Relaxed structures: Fm-3m TaN(100) on Im-3m Nb(100)

9 cells of TaN(100) on 8 of Nb(100), with [01-1] along [01-1]; the film is strained by +0.1% and +0.1% in the plane and +0.2% along its normal. The learned potential PET-MAD placed the film on the substrate, for up to three pairs of terminations. DFT then relaxed up to 6 Å on each side of the interface, with the rest of the substrate held and the rest of the film rigid, and the same atoms of each slab alone.

The strained slab of Fm-3m TaN(100) alone (54 N and 54 Ta atoms), relaxed in r2SCAN+rVV10:
108
Lattice="6.5885 6.5885 0 -6.5885 6.5885 0 0 0 25.6" pbc="T T F"
N 1.809 1.978 7.005
N -0.387 4.174 7.005
N 4.005 4.174 7.005
N -2.583 6.37 7.004
N 1.809 6.371 7.004
N 6.201 6.371 7.004
N -0.387 8.566 7.005
N 4.005 8.567 7.005
N 1.808 10.763 7.005
Ta -0.382 1.986 7.399
Ta -2.578 4.183 7.399
Ta 1.815 4.182 7.399
Ta -4.774 6.378 7.399
Ta -0.381 6.377 7.399
Ta 4.01 6.378 7.399
Ta -2.578 8.573 7.399
Ta 1.814 8.575 7.399
Ta -0.383 10.771 7.399
Ta 1.758 1.912 9.325
Ta -0.434 4.107 9.325
Ta 3.958 4.107 9.325
Ta -2.625 6.304 9.325
Ta 1.767 6.304 9.325
Ta 6.16 6.304 9.325
Ta -0.438 8.5 9.325
Ta 3.955 8.5 9.325
Ta 1.762 10.696 9.325
N -0.441 1.91 9.551
N -2.633 4.107 9.55
N 1.759 4.107 9.55
N -4.822 6.303 9.55
N -0.431 6.303 9.55
N 3.962 6.303 9.55
N -2.637 8.499 9.551
N 1.756 8.499 9.551
N -0.437 10.695 9.55
N 1.788 1.987 11.525
N -0.406 4.182 11.525
N 3.987 4.182 11.525
N -2.6 6.378 11.525
N 1.792 6.378 11.525
N 6.184 6.378 11.525
N -0.408 8.575 11.525
N 3.984 8.575 11.525
N 1.79 10.771 11.525
Ta -0.396 2.004 11.864
Ta -2.589 4.201 11.864
Ta 1.803 4.201 11.864
Ta -4.784 6.397 11.864
Ta -0.391 6.397 11.864
Ta 4.001 6.397 11.864
Ta -2.592 8.593 11.864
Ta 1.8 8.593 11.864
Ta -0.393 10.789 11.864
Ta 1.628 1.645 13.814
Ta -0.568 3.841 13.814
Ta 3.825 3.841 13.814
Ta -2.764 6.037 13.814
Ta 1.628 6.037 13.814
Ta 6.021 6.037 13.814
Ta -0.568 8.233 13.814
Ta 3.825 8.233 13.814
Ta 1.628 10.43 13.814
N -0.575 1.64 14.02
N -2.771 3.837 14.02
N 1.621 3.837 14.02
N -4.967 6.033 14.02
N -0.575 6.033 14.02
N 3.817 6.033 14.02
N -2.771 8.229 14.02
N 1.621 8.229 14.02
N -0.575 10.425 14.02
N 1.683 1.692 16.024
N -0.513 3.888 16.024
N 3.879 3.888 16.024
N -2.709 6.084 16.024
N 1.683 6.084 16.024
N 6.075 6.084 16.024
N -0.513 8.28 16.024
N 3.879 8.28 16.024
N 1.683 10.476 16.024
Ta -0.512 1.69 16.276
Ta -2.709 3.886 16.276
Ta 1.684 3.886 16.276
Ta -4.905 6.082 16.276
Ta -0.512 6.082 16.276
Ta 3.88 6.082 16.276
Ta -2.709 8.279 16.276
Ta 1.684 8.279 16.276
Ta -0.512 10.475 16.276
Ta 1.624 1.643 18.199
Ta -0.572 3.839 18.199
Ta 3.82 3.839 18.199
Ta -2.768 6.035 18.199
Ta 1.624 6.035 18.199
Ta 6.016 6.035 18.199
Ta -0.572 8.231 18.199
Ta 3.82 8.231 18.199
Ta 1.624 10.428 18.199
N -0.571 1.645 18.559
N -2.767 3.841 18.559
N 1.625 3.841 18.559
N -4.963 6.037 18.559
N -0.571 6.037 18.559
N 3.822 6.037 18.559
N -2.767 8.234 18.559
N 1.625 8.234 18.559
N -0.571 10.43 18.559
